Relaxed surfaces of La3Mg3HfNbO12 (Ia-3)

Miller indices refer to the conventional cell with roughly a = 13.0 Å. A slab's termination, or an adsorbate's site, needn't be the most stable one. Unless it was free, the lattice is the bulk crystal's, which may come from another functional.

A (310) slab (12 Hf, 36 La, 36 Mg, 12 Nb and 144 O atoms), relaxed in r2SCAN with the first 86 atoms held:
240
Lattice="12.9459 0 0 -6.473 20.4693 0 0 0 27.9216" pbc="T T F"
O 3.867 3.704 11.823
La -1.599 15.352 11.914
Mg 1.616 15.352 11.914
La 4.874 15.352 11.914
Mg 8.089 15.352 11.914
O 10.34 6.531 12.005
O 7.843 8.045 12.225
O 0.36 13.892 12.179
La 0 6.634 12.419
Mg 6.473 6.651 12.425
La -3.236 11.776 12.407
Mg 3.236 11.77 12.424
O 4.537 17.86 12.37
O 3.597 0.859 12.462
O 1.37 8.729 12.453
O -0.713 11.328 12.613
O 2.606 6.303 12.689
O 7.186 12.011 12.841
O 1.936 19.213 12.821
O 12.586 0.015 12.873
O 10.07 2.055 12.861
Nb 3.236 8.188 12.937
Nb 9.709 8.188 12.937
Hf 0 18.422 12.937
Hf 6.473 18.422 12.937
O -0.713 4.364 13.034
O -3.597 14.321 13.014
O 6.833 16.36 13.002
O -1.936 17.632 13.054
O 3.867 10.072 13.186
O 7.186 5.048 13.262
O 5.103 7.646 13.421
Mg 0 9.725 13.45
O 2.876 15.517 13.413
Mg 3.236 4.605 13.451
La 9.709 4.599 13.468
La 6.473 9.741 13.455
O -4.537 18.985 13.505
O -1.37 8.33 13.649
O 6.113 2.483 13.695
O 9.079 9.845 13.869
La 1.599 1.023 13.961
Mg 4.857 1.023 13.961
La 8.072 1.023 13.961
Mg 11.33 1.023 13.961
O 2.606 12.672 14.052
O -0.36 20.033 14.226
O 5.103 14.186 14.272
O 1.936 3.531 14.417
O 9.349 6.999 14.509
La 0 12.775 14.466
Mg 6.473 12.792 14.472
O -1.37 14.87 14.5
Mg -3.236 17.911 14.471
La 3.236 17.917 14.454
O -2.606 12.444 14.736
O 0.713 17.468 14.66
O 4.537 4.885 14.868
O 0.36 6.156 14.92
O 2.876 8.196 14.907
O 5.76 18.152 14.888
O -0.36 2.032 15.049
Hf 0 4.094 14.984
Hf 6.473 4.094 14.984
Nb -3.236 14.328 14.984
Nb 3.236 14.328 14.984
O 8.409 3.303 15.101
O 0.713 10.505 15.081
O 3.597 20.461 15.061
O -3.867 16.213 15.233
O 5.76 11.189 15.309
O 3.597 1.188 15.46
Mg -3.236 10.746 15.498
La 3.236 10.74 15.515
O 7.843 13.787 15.468
Mg 0 15.865 15.497
La 6.473 15.882 15.502
O 11.01 4.657 15.552
O 6.833 8.624 15.742
O 1.37 14.471 15.696
O 3.867 15.985 15.916
La -1.599 7.164 16.008
Mg 1.616 7.164 16.008
La 4.874 7.164 16.008
Mg 8.089 7.164 16.008
O -2.606 18.812 16.099
O 0.079 2.313 7.68
O 3.933 14.875 7.81
La 11.148 3.232 8.068
O -4.024 14.857 8.249
O 1.384 16.221 8.188
Mg 1.815 2.076 8.283
O 4.684 5.785 8.302
O -4.942 17.439 8.386
Mg -4.123 19.216 8.445
La 6.434 14.667 8.461
Mg 0.118 14.795 8.528
La 3.212 20.072 8.467
O 1.646 7.074 8.634
O 11.12 5.407 8.684
O -3.039 10.253 8.7
O 5.496 19.556 8.652
O 0.886 19.967 8.822
O 9.498 1.872 8.91
O 6.166 8.272 8.861
O 3.414 10.373 8.932
O 5.748 12.692 8.949
Hf 6.481 6.229 9.016
Nb 3.178 16.124 8.952
Nb -3.314 16.384 8.985
O -2.508 18.289 8.959
Hf -0.079 6.336 9.111
O -1.437 15.835 9.058
O 7.184 4.359 9.237
O 0.879 13.26 9.195
O 2.212 0.443 9.301
Mg -3.027 12.09 9.25
La 3.269 12.552 9.268
O 2.748 3.279 9.393
O 8.442 6.95 9.389
La 0.059 17.973 9.357
Mg 6.319 17.955 9.365
O 5.114 16.451 9.522
O 2.801 18.005 9.615
O -0.259 10.62 9.737
La 8.083 9.204 9.759
Mg 4.827 9.288 9.759
La 3.318 5.779 9.944
La 1.646 9.307 9.937
Mg -1.723 9.433 9.851
Mg 9.678 5.756 10.169
O -0.6 7.809 10.195
Mg 6.506 0.503 10.266
O 5.004 1.729 10.27
La 12.778 0.443 10.421
O 11.604 2.594 10.388
O 8.37 11.935 10.359
O 2.855 15.111 10.449
O 0.582 5.193 10.52
O -1.91 13.07 10.586
O 10.293 0.127 10.713
O 5.684 5.954 10.829
Hf 0.042 12.266 10.825
O 6.823 14.457 10.769
O -3.59 16.382 10.832
Nb 9.663 2.087 10.917
Nb 3.295 2.24 10.889
O 6.062 10.295 10.938
Hf 6.457 12.257 10.905
O 3.603 8.216 10.966
O -5.717 18.693 10.974
O 9.259 3.955 11.065
O 1.951 11.532 11.052
La 6.513 3.668 11.197
O -0.714 19.381 11.221
O 7.846 1.524 11.303
Mg 0.026 3.536 11.435
O -2.869 9.415 11.443
O 4.508 12.917 11.443
Mg 3.224 18.88 11.381
La -3.144 19.117 11.488
O 1.366 2.078 11.588
O 0.37 16.825 11.573
O 6.838 5.7 16.337
La 0.03 18.97 16.413
O 7.792 0.488 16.468
La 3.269 3.489 16.455
O -1.987 9.623 16.482
O 3.583 13.175 16.531
Mg 6.435 19.057 16.483
O -5.056 20.375 16.505
Mg 9.686 3.686 16.597
O 5.736 3.15 16.723
O 8.421 11.049 16.865
Nb 9.756 0.021 17.046
O 0.715 3.869 16.951
Hf -0.045 10.246 17.021
O -0.406 12.269 17.006
O -2.866 14.388 16.963
O 2.628 18.483 17.038
O 2.901 6.162 17.085
O 0.338 8.102 17.134
Hf 6.505 10.263 17.087
O -0.662 16.681 17.125
Nb -3.242 20.413 17.119
O 10.092 1.894 17.239
O 4.553 9.522 17.277
O 6.998 17.395 17.35
O 5.116 20.092 17.379
O 9.341 7.377 17.47
O 1.861 10.668 17.524
Mg 6.498 1.544 17.587
Mg 3.336 16.553 17.642
La -0.143 1.77 17.801
La -3.309 16.82 17.786
O 5.674 14.868 17.894
O -1.153 20.434 17.888
La 8.086 13.246 18.032
O 3.123 1.635 18.08
Mg 4.711 13.048 18.149
O 6.237 11.964 18.17
Mg -1.679 13.237 18.156
La 1.612 13.179 18.16
O 9.063 4.517 18.303
O -1.366 5.984 18.486
O 1.911 15.651 18.51
La 6.519 4.605 18.566
O -3.409 19.226 18.645
O 5.106 6.77 18.746
O 7.363 9.315 18.721
La 9.738 9.955 18.651
Mg 3.285 10.128 18.72
Mg 0.011 4.434 18.909
Nb 3.134 6.342 18.938
Hf 0.042 16.227 18.906
Hf 6.22 16.43 18.855
O 9.332 -0.001 18.99
Nb 9.681 6.358 18.972
O -0.727 9.886 18.952
O -3.104 12.21 19.002
O -0.405 14.327 19.124
O 7.134 2.484 19.182
O 11.411 3.15 19.176
O 3.873 4.451 19.164
O 3.349 12.134 19.2
O -4.91 15.719 19.227
O 4.392 17.324 19.152
Mg 2.661 18.542 19.174
Mg 6.643 7.747 19.38
O 2.71 8.146 19.399
La 9.454 2.342 19.542
Mg 2.77 2.912 19.506
O 1.408 5.787 19.542
La -0.038 7.825 19.458
O 0.707 18.205 19.464
O 0.955 2.734 19.563
O -1.766 17.109 19.602
O 7.888 6.334 19.796
La -1.358 19.228 19.849
O 10.399 7.725 20.048

A (411) slab (16 Hf, 48 La, 48 Mg, 16 Nb and 192 O atoms), relaxed in r2SCAN with the first 116 atoms held:
320
Lattice="18.3083 0 0 -9.1541 19.4189 0 0 0 27.8709" pbc="T T F"
O 8.905 6.544 11.83
O 7.531 14.291 11.76
O 12.857 3.85 11.875
O 2.704 11.483 11.906
La -2.289 8.098 12.022
La 6.866 8.098 12.022
Mg -2.289 17.8 12.042
Mg 6.866 17.8 12.042
O 7.579 1.873 12.227
O 2.811 4.69 12.172
O -5.441 12.434 12.242
O 8.963 9.671 12.336
Mg -1.143 4.317 12.422
La 8.024 4.328 12.427
La -3.419 14.012 12.417
Mg 5.723 14.023 12.422
O -0.701 10.152 12.506
O 5.691 12.081 12.491
O 10.018 13.217 12.519
O 12.972 0.881 12.587
O 12.157 6.608 12.564
O 1.114 16.872 12.672
O 4.328 1.361 12.757
Nb 4.577 5.394 12.803
Nb 13.731 5.394 12.803
O 4.827 9.427 12.85
Hf 0 15.104 12.803
Hf 9.154 15.104 12.803
O -1.873 16.039 12.752
O -1.114 13.335 12.935
O 1.873 14.169 12.855
O 15.306 4.18 13.043
O -3.818 9.908 13.02
O 9.855 0.637 13.101
O 8.29 16.99 13.088
O -5.691 18.126 13.115
La 1.13 6.46 13.18
Mg 10.297 6.472 13.184
Mg -5.723 16.184 13.185
La 3.419 16.195 13.189
O 0.191 1.117 13.271
O 6.343 6.098 13.435
O 1.575 8.915 13.38
O 5.441 17.773 13.365
La 2.289 2.691 13.585
La 11.443 2.691 13.585
Mg 2.289 12.407 13.565
Mg 11.443 12.407 13.565
O 14.605 6.939 13.732
O -2.704 18.724 13.701
O 0.25 4.245 13.777
O 10.778 15.916 13.847
O 9.913 4.725 13.947
O 3.512 6.669 13.923
Mg 3.434 8.632 13.948
La -7.996 18.327 13.943
Mg 1.146 18.339 13.947
O 15.355 1.288 14.028
La 12.601 8.644 13.952
O -0.874 7.925 14.08
O 5.278 14.827 14.159
Hf 4.577 0 14.329
Hf 13.731 0 14.329
O 4.386 4.111 14.33
Nb 0 9.709 14.329
Nb 9.154 9.709 14.329
O 10.92 10.654 14.281
O 8.089 11.404 14.26
O -4.386 15.308 14.329
O 10.219 8.015 14.399
O 7.388 8.765 14.378
O 13.031 4.592 14.5
O 0.874 11.494 14.578
O 2.954 18.131 14.63
La 7.996 1.092 14.715
Mg 17.163 1.08 14.711
Mg -3.434 10.787 14.71
La 5.707 10.775 14.706
O -3.512 12.75 14.736
O 8.395 14.694 14.712
O 7.531 3.503 14.811
O 3.703 12.48 14.926
O -0.25 15.174 14.882
O 2.704 0.695 14.957
Mg -2.289 7.012 15.094
Mg 6.866 7.012 15.094
La -2.289 16.728 15.074
La 6.866 16.728 15.074
O 11.966 13.321 15.224
O 12.867 1.646 15.293
O -1.575 10.503 15.279
O -0.191 18.302 15.387
O 5.691 1.293 15.543
Mg 5.723 3.235 15.473
La 14.889 3.223 15.469
Mg 8.011 12.947 15.474
La -1.13 12.959 15.478
O 10.018 2.429 15.57
O 3.818 9.511 15.639
O 3.002 15.239 15.615
O 8.453 18.782 15.557
O 1.114 6.084 15.724
O -1.873 5.25 15.803
O 13.482 9.992 15.809
O 1.873 3.38 15.907
Hf 0 4.315 15.855
Hf 9.154 4.315 15.855
Nb -4.577 14.025 15.855
Nb 4.577 14.025 15.855
O -4.328 18.058 15.901
O -1.114 2.547 15.986
O 8.29 6.201 16.139
O 6.152 12.81 16.094
O 5.336 18.538 16.071
O 12.617 7.338 16.167
O 0.701 9.267 16.153
O 15.137 3.797 7.285
O 7.947 10.547 7.713
O 6.07 2.992 7.801
Mg 15.249 5.749 7.794
O 9.296 13.589 7.904
O 1.638 12.444 8.021
La 3.083 10.634 8.058
O -3.644 16.961 8.143
O 14.497 7.439 8.235
O -1.736 10.751 8.192
O -1.06 13.401 8.322
O 4.863 17.75 8.333
O -1.25 5.804 8.403
O 4.208 6.905 8.448
O 2.898 0.811 8.497
Hf 4.416 2.161 8.531
Nb -0.126 11.742 8.521
Hf 13.953 2.793 8.555
O 1.028 10.02 8.553
Nb 8.635 12.021 8.565
O 5.714 15.061 8.642
Mg 7.751 3.029 8.741
Mg -8.007 19.352 8.678
La -1.051 3.489 8.812
O 12.232 3.455 8.787
Mg -2.469 8.895 8.807
La -3.465 12.845 8.758
O -5.264 14.545 8.789
O -0.652 16.991 8.809
O 9.041 17.66 8.765
La -2.12 18.641 8.997
Mg 7.626 9.14 9.096
La 6.915 18.869 9.053
O -0.306 1.15 9.183
La 5.578 5.497 9.176
O 2.79 15.689 9.17
O 3.768 3.748 9.329
Mg -1.108 15.146 9.297
La 7.962 15.32 9.324
O 8.381 1.394 9.452
O 9.522 8.476 9.518
O 7.24 12.791 9.529
Nb -4.505 16.146 9.531
Nb 4.522 16.398 9.499
O 14.108 1.009 9.603
O 8.128 4.725 9.575
O -5.313 11.764 9.583
O 4.181 12.014 9.562
Mg 5.39 13.465 9.612
O -6.121 17.258 9.632
O 0.734 4.615 9.657
O 7.156 7.324 9.664
O 15.113 3.576 9.894
O 11.014 5.898 9.87
Hf -0.051 6.492 9.87
Hf 9.129 6.511 9.872
O 5.32 1.248 9.995
La 12.913 7.45 9.965
O -0.932 8.322 10.006
O 9.729 11.494 10.018
O -2.931 14.867 10.006
Mg 3.472 7.535 10.072
O 3.455 9.488 10.075
Mg -7.952 17.125 10.16
La 1.133 17.294 10.234
O -3.646 9.228 10.337
O 6.491 16.986 10.325
Mg 11.428 4.04 10.414
O 0.156 11.887 10.367
La 2.233 13.607 10.415
O 10.787 0.25 10.459
Mg 2.257 3.855 10.479
La 11.613 13.565 10.472
O 6.506 10.068 10.607
O 1.635 7.288 10.738
O 0.265 15.004 10.731
O -3.624 17.752 10.66
Mg 12.693 0.063 10.796
Mg 10.276 9.686 10.814
O 9.837 15.434 10.821
La -5.558 19.227 10.913
La 1.153 9.66 10.974
O -2.959 12.07 10.952
O 3.66 17.499 10.951
O -8.036 18.892 11.034
O 4.461 14.608 11.063
O -0.855 18.705 11.065
Nb 9.216 1.098 11.191
O 1.728 2.088 11.224
O 14.451 6.292 11.206
Hf -4.635 10.762 11.24
O 16.556 0.139 11.302
Nb 0.031 1.153 11.302
O -0.993 2.789 11.256
O 4.737 6.689 11.337
Hf 4.598 10.753 11.276
O 10.025 2.931 11.434
O 12.093 9.429 11.414
O -5.274 15.277 11.481
Mg 5.731 2.156 11.704
O 5.671 4.119 11.721
O -0.768 6.074 11.669
Mg -1.221 11.841 11.737
La 14.886 2.154 11.773
La 8.035 11.911 11.862
Mg 12.624 5.385 16.23
La 3.421 5.465 16.221
Mg 1.161 15.157 16.19
La 10.28 15.181 16.216
Mg 11.327 1.207 16.329
O 9.449 9.8 16.287
O -7.541 17.476 16.296
O 5.361 6.991 16.437
O -2.806 14.637 16.507
Mg 2.396 1.637 16.635
La 2.37 11.233 16.566
La 11.508 11.292 16.584
O -2.742 7.922 16.731
O 9.409 12.835 16.747
O 10.817 5.094 16.82
O 5.515 15.4 16.762
La 10.256 7.516 16.87
O 6.141 10.103 16.979
O 0.932 13.318 17.003
O 5.47 4.215 17.088
Mg 0.983 7.506 17.058
O -5.572 15.304 17.071
Mg -5.732 17.317 17.072
O 8.275 16.504 17.166
O 8.097 0.589 17.34
O -4.923 12.679 17.324
La 3.654 17.207 17.281
O 15.117 1.837 17.429
Hf 4.635 8.672 17.442
Hf 13.786 8.658 17.422
O 1.004 0.647 17.53
O 13.64 4.14 17.462
O 0.915 16.579 17.462
Nb -0.109 18.275 17.497
Nb 9.162 18.263 17.467
O 1.782 19.236 17.527
O 3.927 13.186 17.614
O -1.813 17.282 17.626
La 5.648 0.053 17.75
La -1.277 9.688 17.671
O 8.46 4.022 17.824
O -1.514 12.145 17.812
O 2.739 7.872 17.911
Mg 5.813 19.186 17.922
O -0.123 4.432 17.952
O 3.714 1.771 18.139
La -2.18 6.041 18.222
Mg 7.503 9.352 18.187
La 6.958 6.077 18.273
Mg 6.728 15.836 18.295
O 7.732 19.19 18.319
La -0.936 2.063 18.402
O -0.479 7.555 18.374
O 11.824 9.029 18.362
O -3.495 10.171 18.359
La 5.857 11.962 18.364
Mg -3.358 12.156 18.408
Mg -2.423 15.187 18.361
Mg 8.117 2.209 18.537
O 3.2 4.482 18.509
O 3.793 10.344 18.464
O 8.965 8.232 18.617
O 5.471 17.328 18.577
Nb 4.879 3.445 18.683
O 0.837 10.812 18.703
Hf 9.098 12.949 18.658
O 10.287 14.549 18.704
O -5.23 18.318 18.676
Nb 14.008 2.724 18.753
O 6.021 8.143 18.799
Hf 0.192 12.839 18.758
O 7.249 13.856 18.833
O 13.428 0.767 18.889
O 14.085 7.224 18.894
O 6.205 2.054 18.985
Mg 1.457 3.954 18.997
Mg 2.181 9.429 19.017
Mg 10.01 9.92 18.992
O 8.134 11.072 18.968
O 10.821 11.8 18.983
O -8.201 17.889 19.032
La 10.659 4.306 19.11
La -5.86 13.979 19.134
Mg 3.136 14.142 19.055
O -0.766 14.589 19.134
O -3.66 13.95 19.347
O 2.938 15.989 19.265
O 0.233 18.298 19.431
La 2.233 0.301 19.518
O 9.72 2.115 19.596
O 15.498 3.376 19.613
Mg 12.322 7.487 19.592
La 11.267 0.63 19.751
O 1.002 2.301 19.806
O 12.398 2.909 19.797
O 5.728 4.671 19.752
La 0.825 16.05 19.839
O 10.98 6.271 19.88
O 1.601 13.556 19.965

A (312) slab (12 Hf, 36 La, 36 Mg, 12 Nb and 144 O atoms), relaxed in r2SCAN with the first 100 atoms held:
240
Lattice="11.2115 0 0 3.7372 27.9664 0 0 0 28.2117" pbc="T T F"
O 8.388 19.556 11.85
O 5.737 12.148 11.881
O 13.586 20.528 11.871
O 8.109 16.402 11.952
O 5.058 16.57 11.959
La 2.792 5.259 12.181
Mg 4.673 8.74 12.177
O 2.416 14.964 12.206
Mg 10.276 19.228 12.176
La 12.157 22.726 12.191
O 8.837 26.855 12.194
O 6.561 9.186 12.298
O 11.43 11.982 12.29
O 10.576 14.874 12.348
O 9.212 2.698 12.536
O 7.972 0.172 12.576
O 5.475 25.431 12.817
O 3.518 2.969 12.884
O 3.24 23.281 12.876
O 10.993 24.994 12.878
Mg 10.276 4.245 13.039
Mg 12.147 7.739 13.04
La 6.529 18.225 13.025
La 8.42 21.709 13.035
O 14.035 26.351 13.025
O 1.363 9.654 13.15
O 10.576 17.508 13.077
O 2.79 11.984 13.215
O 2.416 17.587 13.226
O 10.714 20.838 13.173
O 0.947 3.771 13.346
O 8.421 24.193 13.342
Nb 1.869 1.998 13.473
Hf 7.474 1.998 13.473
Mg 6.539 5.492 13.474
Mg 4.673 12.486 13.472
Hf 3.737 15.981 13.473
Nb 9.343 15.981 13.473
Mg 2.802 19.475 13.474
Mg 12.147 26.469 13.472
O 2.79 0.224 13.6
O 10.265 7.768 13.603
O 5.058 14.375 13.72
O 4.684 19.978 13.73
O 7.972 11.123 13.772
O 6.111 22.308 13.796
O 4.651 5.611 13.921
La 10.266 10.253 13.911
La 12.157 13.737 13.921
O 8.109 14.453 13.869
Mg 6.539 24.222 13.906
Mg 8.41 27.717 13.907
O 0.219 1.026 14.061
O 2 6.531 14.128
O 7.693 6.968 14.067
O 4.235 8.681 14.07
O 5.737 1.298 14.409
O 6.977 3.824 14.369
O 8.109 17.087 14.598
O 12.125 22.775 14.648
O 5.058 16.998 14.74
O 7.255 19.979 14.656
O 9.848 5.107 14.752
La 6.529 9.236 14.755
Mg 8.41 12.733 14.77
Mg 14.013 23.222 14.769
La 4.683 26.703 14.765
O 2.416 15.392 14.987
O 10.576 15.56 14.994
O 5.1 11.434 15.075
O 10.298 12.405 15.096
O 12.949 19.814 15.065
La 4.683 3.508 15.192
Hf 3.737 6.992 15.203
Nb 9.343 6.992 15.203
La 2.792 10.475 15.213
La 12.157 17.491 15.192
Nb 5.606 20.975 15.203
Hf 11.211 20.975 15.203
La 10.266 24.458 15.213
O 8.388 1.578 15.31
O 2.374 2.55 15.331
O 9.474 22.136 15.341
O 11.846 26.39 15.412
O 8.796 26.558 15.419
Mg 10.276 1.25 15.636
La 6.529 15.247 15.641
Mg 8.41 18.728 15.637
La 0.946 4.747 15.651
O 8.837 8.876 15.654
O 3.956 21.97 15.75
O 6.153 24.952 15.666
O 10.298 19.174 15.758
O 14.314 24.862 15.808
O 11.709 10.16 16.036
O 1.737 12.686 15.996
O 3.24 5.302 16.336
O 10.993 7.016 16.338
O 5.475 7.453 16.277
O 7.255 12.957 16.344
O 12.612 24.507 8
O 4.304 9.575 8.451
Mg 6.077 9.014 8.838
La 13.796 23.065 8.807
O 6.208 7.024 8.902
O 2.879 20.563 8.887
O 8.73 20.812 8.941
O 10.351 7.607 9.404
La 2.628 8.681 9.51
Mg 12.226 25.692 9.491
Mg 10.126 21.894 9.648
O 6.846 10.467 9.794
La 4.731 11.81 9.789
O 10.226 2.534 9.866
O 12.417 27.627 9.895
O 1.356 4.634 9.978
Mg 10.409 9.43 10.047
O 12.001 21.697 9.955
O 4.647 14.063 10.05
O 11.916 14.597 10.057
Mg 0.86 2.808 10.181
O 4.638 4.405 10.234
Hf 11.22 6.063 10.239
O 12.175 9.993 10.212
O 2.613 18.079 10.205
Nb 13.005 19.831 10.179
Hf 7.472 20.104 10.203
O 10.372 25.62 10.238
Nb 5.522 6.02 10.288
Mg 6.553 23.621 10.312
O 4.297 0.908 10.358
O 2.492 12.19 10.406
O 4.654 23.541 10.403
La 8.44 3.493 10.535
Mg 2.624 14.11 10.455
Mg 4.442 17.692 10.525
O 11.293 19.013 10.494
La 6.52 0.012 10.634
O 5.776 19.093 10.556
O 7.658 25.073 10.624
O 4.281 26.696 10.641
O 13.23 24.451 10.721
Mg 10.459 13.46 11.028
O 6.871 21.804 10.965
O 4.235 7.112 11.059
O 8.512 12.781 11.118
Mg 4.64 2.573 11.243
O 3.493 9.888 11.186
La 12.028 16.523 11.238
O 9.697 22.988 11.23
La 6.549 27.288 11.232
O 1.292 7.027 11.297
O 9.841 5.383 11.441
La 10.222 0.394 11.461
O 1.412 1.563 11.532
O 6.607 2.435 11.547
O 6.908 5.704 11.488
O 9.249 9.774 11.513
Hf 7.555 11.107 11.673
La 6.537 14.544 11.713
Nb 9.335 24.942 11.689
Hf 3.734 25.083 11.709
Nb 1.834 11.064 11.806
La 4.614 21.661 11.948
La 8.448 7.661 11.981
O 2.711 8.38 16.275
La 6.739 0.162 16.37
Mg 4.68 17.736 16.44
Mg 2.801 14.204 16.516
O 5.19 19.58 16.505
O 14.403 27.524 16.536
O 10.777 2.852 16.555
La 8.493 3.884 16.553
O 8.314 6.187 16.622
O 6.225 27.547 16.637
O 6.522 21.924 16.687
Hf 11.068 11.957 16.847
O 4.7 13.885 16.849
Mg 2.776 1.462 16.91
Hf 7.351 25.798 16.89
Nb 5.546 11.782 17.021
Mg 10.291 15.409 16.984
O 2.837 17.772 16.957
Mg 8.457 22.406 17.028
Nb 13.071 25.93 17.04
O 6.662 10.289 17.074
O 8.695 24.326 17.074
O 4.671 1.908 17.184
O 11.669 21.189 17.248
O 11.818 24.505 17.246
Mg 12.031 8.454 17.267
O 6.164 4.383 17.359
O 3.906 10.952 17.433
O 8.376 15.526 17.399
La 4.558 23.798 17.523
O 5.646 16.537 17.619
O 11.435 16.892 17.616
O 8.134 18.413 17.594
La 2.905 20.344 17.59
Mg 6.387 6.536 17.742
Mg 8.593 9.454 17.681
O 9.395 11.315 17.746
O 10.6 13.697 17.769
Mg 12.258 22.86 18.004
O 11.988 27.261 17.997
O 1.215 4.574 18.173
O 2.436 15.173 18.172
La 10.383 19.384 18.18
O 7.289 1.895 18.285
Mg 2.785 5.801 18.318
O 1.644 1.679 18.393
La 4.026 8.522 18.384
O 10.381 8.739 18.369
La 8.3 13.222 18.445
O 8.831 21.077 18.432
O 14.077 22.518 18.354
O 6.081 25.456 18.405
O 14.294 25.561 18.427
Nb 5.7 2.919 18.458
Hf 11.254 3.012 18.483
Nb 13.243 17.041 18.482
La 6.692 20.134 18.5
O 9.552 4.136 18.596
O 7.718 7.773 18.633
La 4.593 27.525 18.585
O 2.034 7.618 18.676
Hf 7.285 16.746 18.657
O 4.626 6.467 18.751
La 9.69 6.797 18.777
O 5.953 12.542 18.78
Mg 8.694 0.837 19.035
La 4.712 14.561 19.046
O 12.604 18.827 19.009
O 4.482 19.985 19.233
O 10.461 1.254 19.372
O 6.881 15.117 19.695
O 3.393 16.934 19.856
O 6.586 18.169 19.923
O 5.084 3.119 20.065
Mg 4.668 18.322 20.115

A (100) slab (8 Hf, 24 La, 24 Mg, 8 Nb and 96 O atoms), relaxed in r2SCAN with the first 64 atoms held:
160
Lattice="12.9459 0 0 0 12.9459 0 0 0 27.9293" pbc="T T F"
Mg 1.616 0 11.77
La 4.874 0 11.77
Mg 8.089 0 11.77
La 11.347 0 11.77
Nb 3.236 3.236 11.77
Nb 9.709 3.236 11.77
La 1.599 6.473 11.77
Mg 4.857 6.473 11.77
La 8.072 6.473 11.77
Mg 11.33 6.473 11.77
Nb 3.236 9.709 11.77
Nb 9.709 9.709 11.77
O 11.576 2.606 12.13
O 1.37 3.867 12.13
O 7.843 9.079 12.13
O 5.103 10.34 12.13
O 2.876 1.37 12.4
O 10.07 5.103 12.4
O 3.597 7.843 12.4
O 9.349 11.576 12.4
O 6.833 0.713 13.071
O 6.113 5.76 13.071
O 12.586 7.186 13.071
O 0.36 12.233 13.071
Mg 0 3.236 13.39
La 6.473 3.236 13.408
La 0 9.709 13.408
Mg 6.473 9.709 13.39
O 9.079 2.876 13.636
O 3.867 3.597 13.636
O 10.34 9.349 13.636
O 2.606 10.07 13.636
O 11.01 0.36 14.293
O 1.936 6.113 14.293
O 8.409 6.833 14.293
O 4.537 12.586 14.293
O 0.713 1.936 14.646
O 12.233 4.537 14.646
O 5.76 8.409 14.646
O 7.186 11.01 14.646
Hf 0 0 15.006
Hf 6.473 0 15.006
La 3.236 1.599 15.006
Mg 9.709 1.616 15.006
Mg 3.236 4.857 15.006
La 9.709 4.874 15.006
Hf 0 6.473 15.006
Hf 6.473 6.473 15.006
La 3.236 8.072 15.006
Mg 9.709 8.089 15.006
Mg 3.236 11.33 15.006
La 9.709 11.347 15.006
O 5.76 1.936 15.367
O 7.186 4.537 15.367
O 0.713 8.409 15.367
O 12.233 11.01 15.367
O 8.409 0.36 15.72
O 4.537 6.113 15.72
O 11.01 6.833 15.72
O 1.936 12.586 15.72
O 10.34 2.876 16.376
O 2.606 3.597 16.376
O 9.079 9.349 16.376
O 3.867 10.07 16.376
O 1.954 0.434 7.883
O 10.991 6.038 7.882
O 4.519 6.908 7.883
O 8.428 12.512 7.882
O 12.076 1.777 8.167
O 0.87 4.695 8.166
O 7.344 8.25 8.166
O 5.603 11.168 8.166
Hf 0.094 0.05 8.633
La 9.706 1.493 8.624
La 3.24 4.98 8.624
Hf 12.852 6.423 8.632
Hf 6.379 6.523 8.633
La 9.713 7.966 8.624
La 3.233 11.453 8.624
Hf 6.567 12.896 8.632
Mg 3.126 1.554 8.808
O 7.284 1.865 8.77
O 5.664 4.608 8.769
Mg 9.82 4.92 8.81
Mg 3.346 8.027 8.808
O 12.136 8.338 8.77
O 0.81 11.08 8.769
Mg 9.599 11.393 8.809
O 4.601 0.478 9.202
O 8.346 5.996 9.205
O 1.873 6.95 9.202
O 11.073 12.469 9.204
O 2.56 2.995 9.818
O 10.386 3.478 9.819
O 3.913 9.468 9.819
O 9.033 9.951 9.819
La 0 3.237 9.923
Mg 6.473 3.236 9.902
Mg 0 9.709 9.902
La 6.473 9.71 9.923
O 0.436 0.745 10.426
O 12.508 5.727 10.424
O 6.037 7.218 10.426
O 6.911 12.199 10.424
O 9.386 1.302 11.04
O 3.561 5.171 11.039
O 10.033 7.775 11.04
O 2.912 11.644 11.039
O 5.056 2.666 11.257
O 7.89 3.808 11.257
O 1.417 9.139 11.257
O 11.529 10.282 11.257
Mg 6.484 3.235 16.646
Mg 12.935 9.708 16.647
La 12.928 3.201 16.673
La 6.49 9.674 16.673
O 12.599 0.691 16.901
O 0.408 5.806 16.867
O 6.821 7.164 16.901
O 6.065 12.279 16.867
O 3.566 1.369 17.53
O 9.341 5.128 17.534
O 2.905 7.842 17.531
O 10.078 11.601 17.534
O 5.131 3.988 17.798
O 1.343 10.462 17.798
O 7.724 2.557 17.971
O 11.695 9.03 17.972
La 8.134 0.078 18.198
La 4.83 6.412 18.186
La 11.284 6.551 18.198
La 1.645 12.883 18.185
Mg 4.87 0.091 18.284
Mg 8.047 6.442 18.309
Mg 1.603 6.56 18.285
Mg 11.373 12.915 18.309
Nb 3.297 3.256 18.375
Nb 9.753 3.259 18.426
Nb 3.175 9.726 18.375
Nb 9.663 9.733 18.426
O 11.604 3.948 18.673
O 7.812 10.421 18.672
O 10.112 1.396 18.774
O 1.366 2.806 18.756
O 2.845 5.122 18.831
O 9.307 7.869 18.775
O 5.106 9.273 18.755
O 3.635 11.592 18.832
O 6.626 5.706 19.455
O 12.793 12.179 19.454
Mg 0.408 4.358 19.56
O 0.162 6.277 19.58
Mg 6.055 10.834 19.555
O 6.311 12.754 19.579
La 6.545 3.527 19.808
La 12.872 10.001 19.809
O 4.207 2.722 19.888
O 2.265 9.198 19.891
O 8.948 3.745 19.993
O 10.468 10.219 19.993
